Relaxed structures from a DFT study of F on O's site next to Mg on In's site in In2O3 (Ia-3)

They can include metastable forms and reference structures, such as a clean host or a free molecule. Learned potentials proposed many of the starting structures, and made any amorphous part.

A periodic cell (FIn63MgO95, charge +1, net moment 1 μB), relaxed in HSEsol:
160
Lattice="-10.0584 0 10.0584 -10.0584 0 -10.0584 0 -10.0584 -10.0584" pbc="T T T"
In -10.397 -10.052 -17.598
O -8.868 -8.951 -16.632
O -11.61 -8.862 -16.188
In -10.058 -7.542 -15.419
In -7.544 -9.726 -15.09
O -13.53 -8.875 -13.973
O -8.97 -8.508 -13.886
O -11.169 -6.593 -13.856
O -6.213 -8.95 -13.555
In -4.692 -10.048 -12.579
In -12.591 -7.559 -12.555
In -7.529 -7.546 -12.594
In -10.407 -5.015 -12.582
O -8.882 -6.117 -11.636
O -11.248 -8.953 -11.482
O -14.002 -8.535 -11.258
O -3.924 -8.499 -11.257
O -6.143 -6.582 -11.255
O -11.149 -3.472 -11.257
O -8.5 -8.866 -11.168
O -11.663 -6.241 -11.083
In -10.018 -7.512 -10.453
In -12.659 -9.765 -10.052
In -2.512 -9.71 -10.062
In -7.543 -5.366 -10.059
In -12.55 -4.607 -10.072
In -15.107 -7.609 -9.727
In -5.027 -7.541 -9.726
In -10.05 -2.504 -9.708
O -6.58 -8.874 -8.96
O -13.375 -6.332 -9.048
O -16.646 -8.882 -8.946
O -1.094 -8.496 -8.868
O -8.977 -6.615 -8.893
O -3.475 -6.212 -8.95
O -8.521 -3.862 -8.947
O -14.002 -3.557 -8.855
O -11.622 -1.186 -8.949
F -11.166 -8.392 -8.79
O -13.856 -8.936 -8.504
O -3.839 -8.948 -8.511
O -16.179 -6.146 -8.521
O -6.222 -6.135 -8.516
O -11.253 -3.902 -8.502
O -8.873 -1.105 -8.5
In -5.366 -10.051 -7.546
In -17.591 -7.547 -7.534
In -7.541 -7.545 -7.55
In -2.512 -7.54 -7.542
In -14.779 -4.999 -7.469
In -9.748 -5.05 -7.537
In -4.693 -5.033 -7.542
In -12.574 -2.507 -7.527
In -7.548 -2.522 -7.54
Mg -12.602 -7.591 -7.438
O -8.872 -8.963 -6.601
O -11.266 -6.177 -6.619
O -1.18 -6.125 -6.564
O -16.295 -3.913 -6.563
O -6.221 -3.93 -6.585
O -13.902 -1.101 -6.583
O -13.978 -6.58 -6.31
O -11.618 -8.905 -6.192
O -16.183 -8.51 -6.228
O -6.135 -8.503 -6.22
O -3.923 -6.586 -6.21
O -8.507 -6.226 -6.152
O -8.965 -3.484 -6.218
O -11.162 -1.544 -6.206
O -18.557 -6.216 -6.135
O -3.484 -3.85 -6.13
O -13.54 -3.825 -6.116
O -6.579 -1.187 -6.14
In -10.089 -7.554 -5.405
In -15.099 -2.495 -5.356
In -5.036 -2.517 -5.371
In -12.544 -5.386 -5.077
In -7.548 -9.711 -5.03
In -2.525 -5.374 -5.021
In -17.614 -4.685 -5.018
In -7.552 -4.697 -5.036
In -12.567 -0.335 -5.027
In -15.074 -7.534 -4.729
In -5.032 -7.545 -4.688
In -10.055 -2.513 -4.685
O -13.536 -8.858 -3.942
O -8.964 -8.502 -3.862
O -11.159 -6.586 -3.852
O -16.636 -6.217 -3.941
O -6.583 -6.217 -3.926
O -11.607 -3.845 -3.938
O -1.565 -3.849 -3.915
O -8.511 -1.184 -3.918
O -16.199 -3.471 -3.838
O -6.133 -3.481 -3.843
O -13.979 -1.553 -3.844
O -3.933 -1.54 -3.847
O -6.22 -8.954 -3.482
O -13.897 -6.13 -3.529
O -3.842 -6.141 -3.461
O -18.935 -3.923 -3.473
O -8.868 -3.925 -3.474
O -11.253 -1.088 -3.455
In -9.722 -10.05 -2.521
In -12.571 -7.536 -2.528
In -7.554 -7.541 -2.525
In -15.424 -5.036 -2.532
In -10.398 -5.032 -2.523
In -5.372 -5.031 -2.516
In -17.608 -2.511 -2.513
In -12.577 -2.535 -2.527
In -7.541 -2.515 -2.521
In -2.524 -2.495 -2.527
In -14.766 -0.022 -2.535
In -9.725 -0.003 -2.497
O -11.246 -8.948 -1.553
O -8.869 -6.131 -1.55
O -13.904 -3.944 -1.559
O -3.838 -3.912 -1.553
O -16.283 -1.108 -1.553
O -6.216 -1.102 -1.555
O -6.13 -6.594 -1.182
O -11.164 -3.469 -1.187
O -19.02 -1.551 -1.187
O -8.947 -1.547 -1.179
O -8.502 -8.871 -1.109
O -11.609 -6.214 -1.109
O -16.648 -3.849 -1.112
O -6.576 -3.844 -1.107
O -13.553 -1.222 -1.112
O -3.48 -1.19 -1.094
In -10.051 -7.54 -0.341
In -15.105 -2.536 -0.343
In -5.036 -2.517 -0.341
In -7.529 -5.371 -0.005
In -12.572 -4.691 -0.005
In -17.609 -0.347 -0.001
In -7.534 -0.342 -0.001
In -10.053 -2.511 0.336
O -8.494 -3.846 1.106
O -11.586 -1.104 1.135
O -8.915 -6.579 1.19
O -13.978 -3.476 1.183
O -16.195 -1.557 1.184
O -6.123 -1.562 1.191
O -11.238 -3.901 1.548
O -8.874 -1.106 1.557
In -9.713 -5.024 2.517
In -12.585 -2.525 2.515
In -7.547 -2.51 2.518
In -15.404 -0.002 2.507
In -10.382 -0.082 2.617
O -13.899 -1.116 3.47
O -8.957 -3.473 3.846
O -11.182 -1.609 3.864
O -6.585 -1.18 3.922
In -12.582 -0.329 5.02
In -10.059 -2.523 5.387
O -8.51 -1.186 6.131
O -11.251 -1.099 6.577

A periodic cell (FIn63MgO95), relaxed in HSEsol:
160
Lattice="-10.0584 0 10.0584 -10.0584 0 -10.0584 0 -10.0584 -10.0584" pbc="T T T"
In -10.398 -10.057 -17.602
O -8.872 -8.953 -16.638
O -11.612 -8.866 -16.191
In -10.057 -7.543 -15.428
In -7.542 -9.724 -15.092
O -13.527 -8.874 -13.973
O -8.965 -8.51 -13.889
O -11.168 -6.598 -13.89
O -6.211 -8.955 -13.546
In -4.685 -10.057 -12.575
In -12.58 -7.55 -12.558
In -7.524 -7.545 -12.592
In -10.406 -5.019 -12.58
O -8.85 -6.111 -11.642
O -11.244 -8.96 -11.486
O -13.997 -8.513 -11.254
O -8.498 -8.864 -11.168
O -3.924 -8.504 -11.244
O -6.134 -6.582 -11.246
O -11.6 -6.224 -11.164
O -11.168 -3.485 -11.242
In -10.016 -7.498 -10.468
In -2.513 -9.716 -10.058
In -7.54 -5.366 -10.057
In -12.662 -9.743 -10.048
In -12.582 -4.706 -10.036
In -15.047 -7.52 -9.687
In -5.027 -7.542 -9.72
In -10.059 -2.518 -9.718
O -16.62 -8.867 -8.958
O -6.584 -8.869 -8.955
O -3.477 -6.209 -8.95
O -11.61 -1.181 -8.951
O -1.104 -8.501 -8.87
O -8.976 -6.612 -8.894
O -13.504 -6.229 -8.929
O -8.513 -3.86 -8.945
O -13.987 -3.47 -8.864
F -11.159 -8.378 -8.802
O -13.843 -8.934 -8.492
O -3.844 -8.949 -8.505
O -16.276 -6.128 -8.497
O -6.222 -6.133 -8.509
O -11.245 -3.912 -8.506
O -8.87 -1.106 -8.507
In -15.4 -10.041 -7.555
In -5.37 -10.056 -7.541
In -17.596 -7.544 -7.545
Mg -12.643 -7.515 -7.471
In -7.545 -7.543 -7.547
In -2.513 -7.542 -7.544
In -14.715 -5.058 -7.533
In -9.75 -5.047 -7.535
In -4.692 -5.031 -7.54
In -12.574 -2.512 -7.543
In -7.547 -2.517 -7.542
O -8.873 -8.961 -6.598
O -11.263 -6.168 -6.606
O -1.189 -6.123 -6.581
O -16.262 -3.931 -6.586
O -6.22 -3.928 -6.583
O -13.9 -1.097 -6.581
O -11.626 -8.895 -6.199
O -16.194 -8.513 -6.22
O -6.136 -8.504 -6.217
O -13.978 -6.593 -6.212
O -3.927 -6.587 -6.214
O -8.96 -3.481 -6.215
O -11.162 -1.546 -6.208
O -18.566 -6.217 -6.131
O -8.506 -6.224 -6.149
O -13.522 -3.835 -6.129
O -3.484 -3.849 -6.131
O -6.579 -1.187 -6.14
In -10.1 -7.554 -5.405
In -15.083 -2.522 -5.377
In -5.036 -2.514 -5.368
In -12.562 -5.395 -5.06
In -7.547 -9.714 -5.03
In -2.521 -5.376 -5.025
In -17.593 -4.689 -5.037
In -7.552 -4.695 -5.034
In -12.572 -0.338 -5.031
In -15.073 -7.538 -4.707
In -5.031 -7.544 -4.685
In -10.059 -2.515 -4.686
O -13.529 -8.869 -3.92
O -8.962 -8.502 -3.861
O -16.634 -6.216 -3.933
O -6.584 -6.217 -3.925
O -1.559 -3.851 -3.921
O -11.61 -3.847 -3.929
O -8.51 -1.186 -3.919
O -11.159 -6.589 -3.841
O -16.192 -3.474 -3.842
O -6.136 -3.481 -3.843
O -13.983 -1.554 -3.846
O -3.924 -1.551 -3.845
O -6.219 -8.953 -3.481
O -13.893 -6.131 -3.47
O -3.844 -6.14 -3.469
O -18.929 -3.926 -3.48
O -8.871 -3.924 -3.472
O -11.252 -1.088 -3.459
In -9.72 -10.053 -2.52
In -12.573 -7.537 -2.513
In -7.547 -7.541 -2.516
In -15.423 -5.032 -2.522
In -10.4 -5.032 -2.519
In -5.373 -5.032 -2.508
In -17.605 -2.513 -2.517
In -12.579 -2.528 -2.526
In -7.54 -2.515 -2.515
In -2.519 -2.515 -2.51
In -14.76 -0.009 -2.526
In -9.724 -0.001 -2.499
O -11.245 -8.949 -1.551
O -8.87 -6.132 -1.551
O -16.28 -1.105 -1.556
O -6.215 -1.102 -1.553
O -13.903 -3.929 -1.549
O -3.841 -3.931 -1.549
O -6.125 -6.587 -1.18
O -11.164 -3.463 -1.183
O -19.014 -1.552 -1.187
O -8.95 -1.543 -1.178
O -8.505 -8.871 -1.108
O -11.608 -6.208 -1.099
O -16.644 -3.844 -1.109
O -6.584 -3.839 -1.101
O -13.549 -1.209 -1.109
O -3.477 -1.186 -1.103
In -10.056 -7.541 -0.34
In -15.102 -2.525 -0.341
In -5.026 -2.518 -0.337
In -7.535 -5.374 0.004
In -12.572 -4.683 -0.001
In -17.598 -0.334 0.003
In -7.538 -0.34 0.003
In -10.057 -2.501 0.343
O -8.508 -3.84 1.102
O -11.592 -1.096 1.134
O -8.956 -6.58 1.191
O -13.981 -3.471 1.187
O -16.189 -1.551 1.187
O -6.136 -1.548 1.186
O -11.245 -3.891 1.553
O -8.877 -1.103 1.564
In -9.717 -5.022 2.515
In -12.588 -2.515 2.519
In -7.53 -2.525 2.513
In -10.391 -0.067 2.613
O -13.902 -1.112 3.475
O -8.948 -3.474 3.842
O -11.179 -1.604 3.865
O -6.582 -1.187 3.924
In -12.577 -0.324 5.023
In -10.056 -2.528 5.386
O -8.508 -1.186 6.131
O -11.247 -1.105 6.581
